Relaxed structures from a DFT study of one Ni atom on free-standing monolayer 1H-MoTe2 with one Te vacancy in the upper face

They can include metastable forms and reference structures, such as a clean host or a free molecule. Learned potentials proposed many of the starting structures, and made any amorphous part.

A slab (Mo21NiTe41, net moment 2 μB), relaxed in r2SCAN+rVV10:
63
Lattice="15.928 3.0653 0 -10.6187 12.2614 0 0 0 18" pbc="T T F"
Te 12.281 3.04 7.09
Te -6.976 12.227 7.088
Te -0.002 0.085 7.196
Te 8.806 3.067 7.222
Te -3.503 12.236 7.223
Te -1.786 3.08 7.252
Te 1.78 3.078 7.258
Te 5.297 3.072 7.266
Te -3.537 6.122 7.281
Te 0.009 6.11 7.315
Te 3.536 6.135 7.294
Te 7.052 6.16 7.265
Te 10.6 6.156 7.277
Te -5.305 9.185 7.271
Te -1.748 9.169 7.265
Te 1.795 9.204 7.288
Te 5.302 9.235 7.304
Te 8.822 9.231 7.276
Te 0.013 12.244 7.263
Te 3.593 12.32 7.252
Te 7.026 12.325 7.254
Mo 1.953 0.946 8.935
Mo 13.976 4.021 8.934
Mo 7.077 4.101 9.046
Mo 10.595 4.052 9.009
Mo -3.513 10.219 9.045
Mo -7.108 10.282 9.012
Mo -5.292 13.236 9.009
Mo -1.777 13.295 9.03
Mo 1.803 13.348 9.008
Mo 5.306 13.457 9.017
Mo -0.003 4.066 9.124
Mo 3.531 4.073 9.071
Mo -5.315 7.14 9.069
Mo -1.771 7.145 9.085
Mo 12.392 7.14 9.067
Mo 1.78 7.163 9.096
Mo 5.3 7.17 9.085
Mo 8.811 7.179 9.064
Mo 0.01 10.202 9.067
Mo 3.539 10.289 9.082
Mo 7.072 10.292 9.078
Ni 0 1.385 9.985
Te 5.324 3.028 10.823
Te 8.841 3.064 10.834
Te 12.358 3.063 10.837
Te 10.591 6.108 10.822
Te -5.332 9.222 10.814
Te -7.052 12.251 10.845
Te -3.524 12.259 10.832
Te 0.028 12.291 10.808
Te 3.582 12.415 10.837
Te 7.031 12.412 10.833
Te -1.803 2.987 10.912
Te 1.799 2.986 10.909
Te -3.546 6.114 10.871
Te 0.003 6.13 10.888
Te 3.542 6.119 10.88
Te 7.068 6.134 10.866
Te -1.768 9.2 10.869
Te 1.784 9.231 10.879
Te 5.306 9.246 10.868
Te 8.829 9.229 10.868

A slab (Mo21NiTe41, net moment 2 μB), relaxed in r2SCAN+rVV10:
63
Lattice="15.928 3.0653 0 -10.6187 12.2614 0 0 0 18" pbc="T T F"
Te 1.795 3.173 7.089
Te 3.452 12.191 7.087
Te 3.556 6.169 7.222
Te 1.723 9.179 7.223
Te -10.552 12.223 7.194
Te -1.752 2.992 7.251
Te 5.334 3.071 7.277
Te 8.885 3.073 7.276
Te 12.462 3.081 7.253
Te -3.552 6.107 7.288
Te -0.028 6.13 7.263
Te 7.111 6.141 7.266
Te 10.649 6.119 7.304
Te -5.339 9.2 7.316
Te -1.811 9.193 7.265
Te 5.314 9.205 7.266
Te 8.848 9.199 7.294
Te 7.078 12.248 7.258
Te -7.065 12.269 7.252
Te -3.555 12.265 7.281
Te -0.02 12.265 7.271
Mo 1.797 1.214 8.933
Mo 5.147 13.165 8.935
Mo 0.033 4.027 9.007
Mo 14.302 4.004 9.016
Mo 3.514 4.127 9.009
Mo 5.316 7.149 9.046
Mo 1.777 7.155 9.029
Mo -0.019 10.195 9.045
Mo 3.483 10.229 9.009
Mo 1.833 13.279 9.011
Mo 5.289 1.026 9.067
Mo -3.484 4.054 9.082
Mo 7.114 4.108 9.064
Mo 10.679 4.058 9.078
Mo -5.312 7.14 9.096
Mo -1.795 7.153 9.067
Mo 8.862 7.154 9.085
Mo -7.104 10.233 9.125
Mo -3.552 10.224 9.085
Mo 7.064 10.234 9.072
Mo -1.785 13.296 9.07
Ni -9.429 11.572 9.987
Te -1.665 2.953 10.836
Te 12.535 3.033 10.833
Te 1.777 3.094 10.837
Te 5.296 3.102 10.822
Te 0.005 6.093 10.807
Te 3.535 6.141 10.834
Te 1.753 9.186 10.832
Te 5.263 9.204 10.823
Te 3.511 12.245 10.843
Te 0.027 12.27 10.813
Te 8.88 3.068 10.868
Te -3.523 6.102 10.879
Te 7.08 6.14 10.867
Te 10.657 6.11 10.868
Te -5.319 9.196 10.888
Te -1.774 9.194 10.869
Te 8.831 9.202 10.88
Te -7.137 12.331 10.912
Te -3.558 12.277 10.871
Te 6.99 12.278 10.91

A slab (Mo21NiTe41, net moment 2 μB), relaxed in r2SCAN+rVV10:
63
Lattice="15.928 3.0653 0 -10.6187 12.2614 0 0 0 18" pbc="T T F"
Te -0.002 0 7.134
Te -1.784 3.064 7.175
Te 1.783 3.058 7.179
Te 8.847 3.07 7.248
Te 12.387 3.082 7.179
Te -3.543 6.132 7.24
Te 3.541 6.128 7.248
Te -1.772 9.197 7.239
Te 1.769 9.196 7.24
Te 8.843 9.194 7.248
Te -7.077 12.273 7.175
Te -3.541 12.263 7.24
Te 3.546 12.252 7.174
Te 7.063 12.252 7.178
Te 5.309 3.063 7.282
Te -0.001 6.124 7.272
Te 7.077 6.13 7.259
Te 10.618 6.133 7.282
Te -5.319 9.2 7.273
Te 5.305 9.196 7.282
Te 0.005 12.267 7.273
Mo 1.748 1.006 8.943
Mo 14.182 4.08 8.942
Mo 5.302 13.309 8.942
Mo -0.001 4.008 9.006
Mo -3.496 4.09 9.036
Mo 3.495 4.082 9.039
Mo 10.643 4.053 9.039
Mo -5.315 7.126 9.047
Mo -1.796 7.161 9.044
Mo 1.793 7.163 9.047
Mo -3.523 10.236 9.044
Mo 0.004 10.194 9.044
Mo -7.152 10.258 9.006
Mo 3.514 10.257 9.036
Mo 7.094 10.257 9.039
Mo -5.333 13.243 9.037
Mo -1.794 13.3 9.048
Mo 1.839 13.325 9.006
Mo 7.099 4.095 9.06
Mo 5.304 7.129 9.06
Mo 8.829 7.167 9.06
Ni 15.925 3.065 10.383
Te -1.724 2.984 10.815
Te 1.722 2.976 10.813
Te 5.292 3.05 10.818
Te 12.489 3.072 10.813
Te -3.536 6.12 10.85
Te -0.003 6.09 10.795
Te 10.638 6.125 10.818
Te -5.348 9.218 10.795
Te -1.772 9.197 10.849
Te 1.775 9.208 10.849
Te 5.302 9.217 10.818
Te -7.176 12.262 10.816
Te -3.555 12.262 10.85
Te 0.036 12.283 10.795
Te 3.586 12.343 10.816
Te 7.021 12.346 10.813
Te 8.87 3.064 10.855
Te 3.525 6.112 10.855
Te 7.077 6.13 10.866
Te 8.837 9.217 10.855

A slab (Mo21NiTe41, net moment 2 μB), relaxed in r2SCAN+rVV10:
63
Lattice="15.928 3.0653 0 -10.6187 12.2614 0 0 0 18" pbc="T T F"
Te 5.314 15.229 7.06
Te 12.279 3.011 7.162
Te -1.899 3.108 7.159
Te 1.895 3.118 7.157
Te 0.002 6.266 7.214
Te -6.967 12.206 7.157
Te 5.339 3.05 7.315
Te 8.833 3.061 7.33
Te 10.576 6.117 7.322
Te -3.549 6.156 7.304
Te 3.548 6.167 7.323
Te -5.301 9.174 7.311
Te -1.78 9.214 7.321
Te 1.785 9.219 7.33
Te 5.313 9.197 7.344
Te 8.84 9.182 7.344
Te -0.014 12.243 7.313
Te 3.558 12.244 7.274
Te 7.063 12.235 7.279
Te -3.524 12.258 7.32
Te 7.061 6.128 7.352
Ni 0.001 2.039 8.314
Mo 1.912 0.795 8.925
Mo 14.025 3.853 8.932
Mo -0.003 4.291 8.996
Mo 5.306 13.378 8.992
Mo 3.575 4.096 9.08
Mo 7.075 4.071 9.135
Mo 10.65 4.051 9.1
Mo -5.305 7.148 9.121
Mo 8.836 7.136 9.14
Mo -1.756 7.156 9.101
Mo 1.749 7.163 9.111
Mo 5.295 7.165 9.144
Mo 12.35 7.165 9.075
Mo -7.104 10.238 9.058
Mo -3.553 10.222 9.116
Mo 0 10.216 9.118
Mo 3.553 10.248 9.123
Mo 7.075 10.235 9.126
Mo -5.34 13.248 9.094
Mo -1.766 13.283 9.121
Mo 1.793 13.303 9.059
Te -1.717 2.937 10.684
Te 1.71 2.937 10.681
Te 5.278 3.037 10.907
Te 12.449 3.02 10.919
Te 8.87 3.061 10.915
Te -3.523 6.108 10.9
Te 3.511 6.104 10.911
Te 7.065 6.12 10.937
Te 10.647 6.11 10.904
Te -0.006 6.151 10.94
Te -5.35 9.206 10.89
Te -1.78 9.196 10.907
Te 1.781 9.214 10.913
Te 5.307 9.22 10.934
Te 8.846 9.207 10.923
Te -7.138 12.217 10.916
Te -3.556 12.265 10.905
Te 0.036 12.272 10.89
Te 3.607 12.381 10.863
Te 7.01 12.374 10.857
